Relaxed crystal structures

BaCuSeS (Cmce), relaxed in r2SCAN:
{"group": "Cmce", "cell": {"a": 20.715, "b": 6.005, "c": 6.002}, "sites": [["Ba", "8d", 0.1045, 0, 0], ["Se", "8d", 0.3165, 0, 0], ["Cu", "8e", 0.25, 0.2524, 0.25], ["S", "8f", 0, 0.3762, 0.1234]]}

LaCuSeS (Pmmn), relaxed in r2SCAN:
{"group": "Pmmn", "origin": 2, "cell": {"a": 3.991, "b": 4.202, "c": 10.931}, "sites": [["Cu", "2b", 0.25, 0.75, 0.0107], ["Se", "2a", 0.25, 0.25, 0.1262], ["La", "2b", 0.25, 0.75, 0.6651], ["S", "2b", 0.25, 0.75, 0.3954]]}

ThCuAsSe (P3m1), relaxed in r2SCAN:
{"group": "P3m1", "cell": {"a": 4.196, "c": 6.399}, "sites": [["Th", "1a", 0, 0, 0], ["As", "1b", "1/3", "2/3", 0.2623], ["Cu", "1c", "2/3", "1/3", 0.3446], ["Se", "1c", "2/3", "1/3", 0.7356]]}

ThCuAsSe (P21/c), relaxed in r2SCAN:
{"group": "P2_1/c", "cell": {"a": 6.643, "b": 7.543, "c": 7.074, "beta": 97.36}, "sites": [["Th", "4e", 0.2057, 0.0544, 0.3095], ["Cu", "4e", 0.4541, 0.6586, 0.4519], ["As", "4e", 0.392, 0.1046, 0.7179], ["Se", "4e", 0.0928, 0.7183, 0.498]]}

ThCuAsSe (P21/c), relaxed in HSEsol:
{"group": "P2_1/c", "cell": {"a": 6.467, "b": 7.493, "c": 7.027, "beta": 97.13}, "sites": [["Th", "4e", 0.2019, 0.052, 0.3094], ["Cu", "4e", 0.458, 0.6632, 0.4525], ["As", "4e", 0.381, 0.0991, 0.7191], ["Se", "4e", 0.0938, 0.7162, 0.4995]]}

ThCuSbSe (P21/c), relaxed in r2SCAN:
{"group": "P2_1/c", "cell": {"a": 6.421, "b": 7.89, "c": 7.455, "beta": 95.47}, "sites": [["Th", "4e", 0.167, 0.0378, 0.2929], ["Cu", "4e", 0.471, 0.655, 0.4507], ["Sb", "4e", 0.3602, 0.0972, 0.7178], ["Se", "4e", 0.104, 0.7177, 0.4992]]}

HfCuAsSe (P3m1), relaxed in r2SCAN:
{"group": "P3m1", "cell": {"a": 3.888, "c": 6.148}, "sites": [["Hf", "1a", 0, 0, 0], ["As", "1b", "1/3", "2/3", 0.2404], ["Cu", "1c", "2/3", "1/3", 0.3474], ["Se", "1c", "2/3", "1/3", 0.7442]]}

ThCuAsSe (Pnma), relaxed in r2SCAN:
{"group": "Pnma", "cell": {"a": 7.286, "b": 4.011, "c": 12.543}, "sites": [["Th", "4c", 0.3447, 0.25, 0.1503], ["As", "4c", 0.053, 0.75, 0.2176], ["Cu", "4c", 0.7585, 0.75, 0.131], ["Se", "4c", 0.7049, 0.25, 0.0276]]}

ThCuAsSe (P-3m1), relaxed in r2SCAN:
{"group": "P-3m1", "cell": {"a": 4.205, "c": 13.162}, "sites": [["Th", "2c", 0, 0, 0.2502], ["As", "2d", "1/3", "2/3", 0.1175], ["Cu", "2d", "1/3", "2/3", 0.9278], ["Se", "2d", "1/3", "2/3", 0.6287]]}
